Relaxed structures from a DFT study of interstitial La at the 30° Shockley partial in Si (Fd-3m)

They can include metastable forms and reference structures, such as a clean host or a free molecule. Learned potentials proposed many of the starting structures, and made any amorphous part.

The defect in the perfect supercell (LaSi576, charge +1), relaxed in r2SCAN:
577
Lattice="20.0042 -18.8602 0 20.0042 18.8602 0 0 0 15.3993" pbc="T T T"
Si 20.003 -16.5 0.001
Si 22.225 -15.72 0.002
Si 22.224 -13.362 0.003
Si 15.565 -13.34 0.001
Si 17.789 -12.563 0.001
Si 24.447 -12.583 0.003
Si 11.114 -10.203 0.001
Si 17.787 -10.208 0.001
Si 24.442 -10.223 0.006
Si 26.665 -9.45 0.006
Si 13.338 -9.422 0.001
Si 20.01 -9.427 0.001
Si 13.338 -7.067 0.001
Si 20.011 -7.072 0.001
Si 8.888 -6.285 0.001
Si 15.563 -6.286 0.001
Si 22.234 -6.285 0.002
Si 28.909 -6.308 0.004
Si 8.888 -3.93 0.001
Si 15.563 -3.931 0.001
Si 22.234 -3.929 0.001
Si 35.547 -3.925 -0.001
Si 4.438 -3.146 -0.001
Si 11.113 -3.149 0.001
Si 17.787 -3.148 0.002
Si 24.456 -3.137 0.003
Si 31.094 -3.058 0.044
Si 4.439 -0.791 0
Si 11.113 -0.794 0.002
Si 17.786 -0.792 0.001
Si 24.452 -0.78 0.001
Si 37.789 -0.775 0
Si 31.111 -0.694 0.02
Si 0.002 0.001 0.003
Si 6.663 -0.011 0.001
Si 13.338 -0.013 0.002
Si 20.007 -0.003 0.001
Si 26.671 0.013 0.006
Si 33.354 0.049 0.015
Si 6.661 2.343 0.002
Si 13.339 2.341 0.003
Si 20.006 2.354 0.001
Si 26.673 2.371 0.002
Si 33.349 2.4 0.009
Si 8.886 3.12 0.004
Si 15.563 3.121 0.005
Si 22.227 3.144 0.001
Si 28.887 3.179 0.011
Si 35.574 3.167 0.001
Si 8.882 5.473 0.005
Si 15.566 5.473 0.011
Si 22.227 5.501 0
Si 28.89 5.53 0.004
Si 11.113 6.234 0.017
Si 17.782 6.276 0.002
Si 24.448 6.291 0
Si 31.117 6.303 0.001
Si 11.113 8.582 0.029
Si 17.784 8.633 0.006
Si 24.447 8.648 0
Si 13.342 9.38 0.014
Si 20.003 9.425 0.001
Si 26.668 9.438 0
Si 13.341 11.763 0.024
Si 19.998 11.783 0.001
Si 26.668 11.794 0
Si 22.22 12.572 -0.001
Si 22.219 14.929 -0.001
Si 18.895 -15.712 1.926
Si 18.893 -13.355 1.926
Si 25.558 -13.369 1.928
Si 14.45 -12.561 1.926
Si 21.116 -12.574 1.927
Si 14.45 -10.206 1.926
Si 21.114 -10.217 1.928
Si 27.778 -10.232 1.93
Si 10 -9.421 1.925
Si 16.674 -9.426 1.926
Si 23.336 -9.434 1.93
Si 10.001 -7.066 1.926
Si 16.675 -7.071 1.926
Si 23.344 -7.077 1.925
Si 30.009 -7.098 1.934
Si 12.225 -6.285 1.926
Si 18.899 -6.289 1.926
Si 25.57 -6.291 1.927
Si 32.218 -6.284 1.927
Si 5.55 -3.927 1.924
Si 12.226 -3.93 1.926
Si 18.9 -3.933 1.925
Si 25.571 -3.932 1.922
Si 32.236 -3.922 1.924
Si 7.775 -3.147 1.926
Si 14.451 -3.149 1.927
Si 21.122 -3.144 1.926
Si 27.797 -3.144 1.926
Si 34.451 -3.123 1.925
Si 1.111 -0.786 1.927
Si 7.776 -0.792 1.926
Si 14.451 -0.794 1.927
Si 21.119 -0.787 1.925
Si 27.787 -0.779 1.926
Si 34.455 -0.761 1.93
Si 3.333 -0.003 1.927
Si 10.001 -0.012 1.927
Si 16.674 -0.012 1.928
Si 23.339 0.002 1.927
Si 36.68 0.011 1.925
Si 10.002 2.342 1.929
Si 16.675 2.343 1.93
Si 3.331 2.354 1.927
Si 23.339 2.36 1.925
Si 29.997 2.404 1.939
Si 36.676 2.368 1.925
Si 5.554 3.135 1.927
Si 12.228 3.117 1.932
Si 18.894 3.137 1.926
Si 25.559 3.151 1.927
Si 32.226 3.169 1.932
Si 12.233 5.469 1.938
Si 18.895 5.494 1.927
Si 25.56 5.509 1.925
Si 32.228 5.522 1.928
Si 7.777 6.271 1.928
Si 14.455 6.252 1.938
Si 21.114 6.285 1.925
Si 27.778 6.305 1.929
Si 21.115 8.643 1.926
Si 27.78 8.659 1.926
Si 9.998 9.401 1.934
Si 16.67 9.42 1.929
Si 23.335 9.432 1.925
Si 16.659 11.781 1.922
Si 23.332 11.789 1.925
Si 18.882 12.573 1.921
Si 25.554 12.578 1.923
Si 18.881 14.932 1.921
Si 21.107 15.717 1.923
Si 29.986 0.058 1.956
Si 14.464 8.602 1.951
Si 8.887 -6.283 3.85
Si 22.235 -3.932 3.849
Si 35.561 -3.925 3.847
Si 4.439 -3.143 3.849
Si 24.458 -3.143 3.849
Si 31.115 -3.128 3.85
Si 17.788 -0.798 3.849
Si 31.116 -0.767 3.85
Si 37.786 -0.78 3.85
Si 20.007 -0.005 3.85
Si 26.67 0.001 3.849
Si 20.007 2.353 3.85
Si 26.673 2.363 3.849
Si 22.227 3.144 3.849
Si 35.563 3.153 3.85
Si 22.227 5.501 3.849
Si 24.447 6.292 3.849
Si 24.448 8.649 3.849
Si 26.666 9.446 3.847
Si 19.996 11.787 3.848
Si 26.666 11.799 3.848
Si 15.555 12.576 3.847
Si 22.219 12.575 3.849
Si 22.219 14.931 3.848
Si 17.778 15.722 3.848
Si 20.004 -16.5 3.85
Si 22.227 -15.718 3.851
Si 15.559 -13.351 3.85
Si 22.226 -13.361 3.851
Si 17.783 -12.57 3.851
Si 24.449 -12.579 3.852
Si 11.112 -10.203 3.851
Si 17.782 -10.213 3.851
Si 24.448 -10.222 3.853
Si 13.337 -9.424 3.85
Si 20.005 -9.431 3.852
Si 26.671 -9.439 3.853
Si 13.338 -7.069 3.851
Si 20.011 -7.074 3.85
Si 26.676 -7.081 3.853
Si 15.563 -6.288 3.851
Si 22.234 -6.289 3.851
Si 28.896 -6.293 3.853
Si 8.888 -3.928 3.85
Si 15.564 -3.934 3.85
Si 28.903 -3.934 3.85
Si 17.789 -3.152 3.85
Si 11.113 -3.148 3.851
Si 4.444 -0.787 3.851
Si 11.114 -0.793 3.852
Si 24.45 -0.785 3.851
Si 0.001 0.003 3.85
Si 6.667 -0.005 3.851
Si 13.339 -0.014 3.853
Si 33.338 0.015 3.852
Si 13.341 2.34 3.855
Si 6.667 2.352 3.851
Si 33.339 2.373 3.85
Si 8.891 3.133 3.852
Si 15.564 3.124 3.857
Si 28.887 3.174 3.858
Si 8.892 5.49 3.852
Si 15.565 5.479 3.859
Si 28.889 5.527 3.855
Si 11.116 6.27 3.853
Si 17.782 6.281 3.851
Si 31.115 6.303 3.852
Si 11.119 8.628 3.856
Si 17.785 8.641 3.851
Si 13.339 9.419 3.851
Si 20.005 9.429 3.851
Si 13.339 11.781 3.85
Si 18.893 -15.713 5.775
Si 18.893 -13.356 5.775
Si 25.561 -13.365 5.776
Si 14.448 -12.565 5.774
Si 21.116 -12.574 5.776
Si 14.448 -10.209 5.775
Si 21.116 -10.217 5.776
Si 27.785 -10.226 5.777
Si 9.999 -9.418 5.774
Si 16.672 -9.428 5.775
Si 23.339 -9.433 5.777
Si 10 -7.065 5.774
Si 16.676 -7.072 5.776
Si 23.343 -7.076 5.777
Si 30.012 -7.085 5.775
Si 12.225 -6.285 5.775
Si 18.901 -6.289 5.776
Si 25.565 -6.289 5.777
Si 32.228 -6.286 5.779
Si 5.55 -3.926 5.774
Si 12.226 -3.931 5.775
Si 18.901 -3.934 5.776
Si 25.566 -3.932 5.775
Si 32.233 -3.924 5.776
Si 14.451 -3.152 5.775
Si 7.776 -3.145 5.775
Si 21.125 -3.146 5.776
Si 27.785 -3.14 5.771
Si 34.451 -3.133 5.772
Si 1.11 -0.785 5.775
Si 7.779 -0.789 5.775
Si 14.453 -0.799 5.775
Si 21.117 -0.789 5.775
Si 27.786 -0.781 5.774
Si 34.451 -0.775 5.773
Si 3.333 -0.001 5.775
Si 10.003 -0.008 5.776
Si 16.677 -0.02 5.773
Si 23.335 0.001 5.773
Si 30.006 0.012 5.771
Si 36.675 0.008 5.774
Si 10.003 2.349 5.776
Si 16.68 2.332 5.771
Si 3.333 2.356 5.775
Si 23.337 2.359 5.773
Si 30.005 2.375 5.773
Si 36.674 2.365 5.774
Si 5.556 3.138 5.776
Si 12.227 3.129 5.776
Si 18.896 3.136 5.774
Si 25.558 3.148 5.772
Si 32.227 3.159 5.773
Si 12.228 5.486 5.776
Si 18.897 5.495 5.773
Si 25.559 5.508 5.773
Si 32.228 5.516 5.774
Si 7.78 6.277 5.776
Si 14.448 6.278 5.776
Si 21.117 6.286 5.773
Si 27.771 6.32 5.768
Si 14.447 8.641 5.775
Si 21.119 8.644 5.773
Si 27.776 8.669 5.771
Si 10.005 9.417 5.777
Si 16.669 9.427 5.774
Si 23.338 9.433 5.774
Si 16.667 11.785 5.772
Si 23.332 11.79 5.774
Si 18.888 12.575 5.774
Si 25.554 12.579 5.774
Si 18.887 14.933 5.774
Si 21.111 15.718 5.774
Si 20.004 -16.5 7.699
Si 22.227 -15.718 7.7
Si 22.227 -13.361 7.7
Si 15.56 -13.35 7.699
Si 17.783 -12.569 7.7
Si 24.45 -12.579 7.7
Si 11.113 -10.2 7.698
Si 17.783 -10.212 7.7
Si 24.449 -10.221 7.7
Si 13.337 -9.422 7.699
Si 20.006 -9.43 7.7
Si 26.672 -9.439 7.7
Si 13.338 -7.067 7.699
Si 20.012 -7.074 7.702
Si 26.675 -7.081 7.702
Si 8.887 -6.284 7.7
Si 15.563 -6.287 7.7
Si 22.236 -6.287 7.703
Si 28.896 -6.293 7.697
Si 8.888 -3.929 7.699
Si 15.564 -3.933 7.7
Si 22.236 -3.931 7.703
Si 28.898 -3.935 7.696
Si 35.562 -3.923 7.695
Si 17.788 -3.15 7.7
Si 4.439 -3.143 7.7
Si 11.113 -3.149 7.699
Si 24.459 -3.141 7.701
Si 31.108 -3.131 7.701
Si 4.444 -0.787 7.699
Si 11.114 -0.795 7.699
Si 17.787 -0.796 7.701
Si 24.447 -0.783 7.697
Si 31.117 -0.764 7.696
Si 37.786 -0.779 7.699
Si 0.001 0.003 7.699
Si 6.667 -0.005 7.7
Si 13.339 -0.016 7.698
Si 20.006 -0.004 7.7
Si 26.666 0.006 7.694
Si 33.339 0.018 7.693
Si 13.341 2.338 7.696
Si 6.667 2.352 7.7
Si 20.007 2.353 7.699
Si 26.671 2.368 7.697
Si 33.339 2.376 7.697
Si 8.891 3.133 7.7
Si 15.567 3.113 7.69
Si 22.227 3.144 7.699
Si 28.878 3.195 7.673
Si 35.564 3.154 7.699
Si 8.891 5.49 7.701
Si 15.572 5.464 7.682
Si 22.227 5.501 7.698
Si 28.885 5.542 7.685
Si 11.116 6.269 7.7
Si 17.784 6.277 7.697
Si 24.447 6.291 7.697
Si 31.115 6.306 7.695
Si 11.119 8.628 7.697
Si 17.788 8.637 7.693
Si 24.448 8.649 7.698
Si 13.338 9.419 7.704
Si 20.007 9.427 7.696
Si 26.667 9.442 7.7
Si 13.347 11.787 7.706
Si 19.999 11.785 7.698
Si 26.666 11.796 7.7
Si 15.562 12.579 7.701
Si 22.221 12.574 7.7
Si 22.22 14.931 7.7
Si 17.78 15.724 7.7
Si 18.896 -15.711 9.624
Si 18.894 -13.354 9.624
Si 25.558 -13.368 9.625
Si 14.451 -12.557 9.622
Si 21.117 -12.573 9.624
Si 14.45 -10.203 9.623
Si 21.115 -10.215 9.624
Si 27.778 -10.231 9.625
Si 10 -9.421 9.624
Si 16.675 -9.424 9.625
Si 23.338 -9.433 9.623
Si 10.001 -7.066 9.624
Si 16.675 -7.069 9.625
Si 23.346 -7.075 9.63
Si 30.006 -7.101 9.618
Si 12.225 -6.285 9.625
Si 18.899 -6.287 9.626
Si 25.573 -6.287 9.628
Si 32.218 -6.294 9.644
Si 5.55 -3.929 9.624
Si 12.226 -3.93 9.625
Si 18.899 -3.932 9.626
Si 25.57 -3.928 9.631
Si 32.238 -3.904 9.64
Si 7.775 -3.148 9.624
Si 14.451 -3.149 9.625
Si 21.121 -3.143 9.625
Si 27.796 -3.136 9.615
Si 34.458 -3.116 9.618
Si 1.111 -0.786 9.623
Si 7.776 -0.793 9.624
Si 14.451 -0.794 9.625
Si 21.118 -0.786 9.625
Si 27.782 -0.768 9.621
Si 34.455 -0.754 9.618
Si 3.333 -0.003 9.623
Si 10.001 -0.014 9.624
Si 16.674 -0.012 9.624
Si 23.338 0.003 9.623
Si 36.682 0.013 9.625
Si 29.965 0.11 9.552
Si 10.001 2.34 9.623
Si 16.675 2.343 9.622
Si 3.331 2.354 9.624
Si 23.339 2.361 9.623
Si 29.987 2.444 9.591
Si 36.677 2.371 9.624
Si 5.554 3.135 9.625
Si 12.227 3.114 9.62
Si 18.895 3.136 9.623
Si 25.558 3.153 9.621
Si 32.228 3.176 9.615
Si 12.232 5.465 9.614
Si 18.895 5.493 9.622
Si 25.559 5.51 9.622
Si 32.23 5.528 9.62
Si 14.462 6.224 9.602
Si 7.777 6.271 9.626
Si 21.115 6.284 9.623
Si 27.778 6.305 9.62
Si 14.48 8.565 9.576
Si 21.116 8.642 9.623
Si 27.78 8.659 9.623
Si 10.001 9.396 9.623
Si 16.677 9.412 9.618
Si 23.336 9.431 9.623
Si 16.667 11.773 9.62
Si 23.333 11.788 9.624
Si 18.889 12.57 9.627
Si 25.555 12.577 9.625
Si 18.884 14.93 9.626
Si 21.109 15.716 9.626
Si 31.042 -2.859 11.412
Si 20.002 -16.501 11.549
Si 22.226 -15.719 11.549
Si 22.226 -13.36 11.549
Si 15.567 -13.333 11.548
Si 17.791 -12.559 11.55
Si 24.449 -12.58 11.55
Si 11.113 -10.203 11.549
Si 17.788 -10.205 11.55
Si 24.446 -10.218 11.548
Si 13.338 -9.422 11.549
Si 13.338 -7.067 11.55
Si 8.888 -6.285 11.55
Si 8.888 -3.93 11.55
Si 35.548 -3.933 11.539
Si 4.438 -3.147 11.55
Si 11.113 -3.148 11.55
Si 24.453 -3.136 11.55
Si 4.439 -0.792 11.55
Si 11.113 -0.794 11.55
Si 24.45 -0.779 11.549
Si 37.786 -0.779 11.55
Si 31.089 -0.546 11.495
Si 0.001 -0.001 11.546
Si 6.663 -0.013 11.549
Si 20.007 -0.003 11.55
Si 26.669 0.015 11.545
Si 33.366 0.07 11.535
Si 6.66 2.341 11.549
Si 13.339 2.342 11.55
Si 20.006 2.354 11.549
Si 26.671 2.373 11.547
Si 33.355 2.417 11.541
Si 8.885 3.115 11.549
Si 15.563 3.122 11.549
Si 22.227 3.144 11.549
Si 28.887 3.177 11.542
Si 35.58 3.177 11.549
Si 8.878 5.467 11.549
Si 15.566 5.475 11.545
Si 22.227 5.501 11.549
Si 28.89 5.529 11.547
Si 11.109 6.223 11.54
Si 17.783 6.274 11.548
Si 24.448 6.291 11.549
Si 31.117 6.303 11.548
Si 11.106 8.57 11.531
Si 17.786 8.631 11.545
Si 24.447 8.648 11.549
Si 13.361 9.275 11.518
Si 20.004 9.425 11.548
Si 26.668 9.439 11.549
Si 13.392 11.615 11.471
Si 20 11.782 11.55
Si 26.668 11.794 11.549
Si 22.222 12.571 11.549
Si 22.219 14.928 11.549
Si 20.011 -9.425 11.55
Si 26.672 -9.444 11.551
Si 20.011 -7.07 11.551
Si 26.674 -7.076 11.565
Si 15.563 -6.286 11.55
Si 22.234 -6.284 11.551
Si 28.919 -6.303 11.551
Si 15.563 -3.931 11.55
Si 22.232 -3.928 11.55
Si 28.908 -3.906 11.566
Si 17.787 -3.148 11.55
Si 17.786 -0.792 11.55
Si 13.338 -0.013 11.55
Si 15.559 12.559 11.556
Si 17.775 15.717 11.555
La 31.884 -5.114 13.081
Si 18.907 -15.695 13.475
Si 25.532 -13.401 13.476
Si 18.903 -13.342 13.475
Si 14.451 -12.558 13.475
Si 21.124 -12.566 13.475
Si 27.71 -10.311 13.478
Si 14.45 -10.204 13.475
Si 21.122 -10.211 13.475
Si 10.001 -9.422 13.475
Si 16.675 -9.424 13.475
Si 23.344 -9.429 13.476
Si 29.882 -7.303 13.484
Si 10.001 -7.067 13.475
Si 16.675 -7.069 13.475
Si 23.343 -7.073 13.476
Si 12.225 -6.285 13.475
Si 18.899 -6.286 13.476
Si 25.565 -6.28 13.482
Si 5.551 -3.929 13.475
Si 12.226 -3.93 13.475
Si 18.899 -3.93 13.475
Si 25.563 -3.923 13.475
Si 7.775 -3.148 13.475
Si 14.45 -3.149 13.475
Si 21.121 -3.143 13.476
Si 27.78 -3.116 13.478
Si 34.482 -3.089 13.464
Si 32.218 -2.245 13.456
Si 1.102 -0.792 13.474
Si 7.776 -0.793 13.475
Si 14.45 -0.794 13.475
Si 21.119 -0.786 13.475
Si 27.78 -0.753 13.474
Si 34.472 -0.715 13.475
Si 3.324 -0.013 13.474
Si 10 -0.012 13.475
Si 16.674 -0.011 13.475
Si 23.34 0.004 13.475
Si 36.711 0.048 13.474
Si 29.984 0.073 13.486
Si 3.319 2.34 13.475
Si 10 2.342 13.476
Si 16.674 2.344 13.476
Si 23.339 2.361 13.474
Si 29.994 2.419 13.48
Si 36.692 2.396 13.474
Si 5.54 3.111 13.475
Si 12.226 3.121 13.476
Si 18.894 3.137 13.475
Si 25.56 3.151 13.475
Si 32.232 3.17 13.477
Si 12.228 5.474 13.479
Si 18.894 5.494 13.475
Si 25.56 5.509 13.474
Si 32.231 5.524 13.475
Si 7.746 6.212 13.476
Si 14.46 6.239 13.481
Si 21.115 6.284 13.474
Si 27.779 6.304 13.475
Si 14.469 8.589 13.487
Si 21.114 8.641 13.475
Si 27.78 8.658 13.474
Si 9.949 9.231 13.48
Si 16.676 9.404 13.474
Si 23.335 9.431 13.474
Si 12.219 10.884 13.474
Si 16.67 11.766 13.477
Si 23.333 11.787 13.475
Si 18.887 12.567 13.474
Si 25.555 12.575 13.475
Si 18.883 14.925 13.476
Si 21.106 15.712 13.474
Si 26.674 -7.087 15.396
Si 28.903 -3.933 15.38
Si 15.552 12.574 15.387
Si 17.77 15.725 15.393
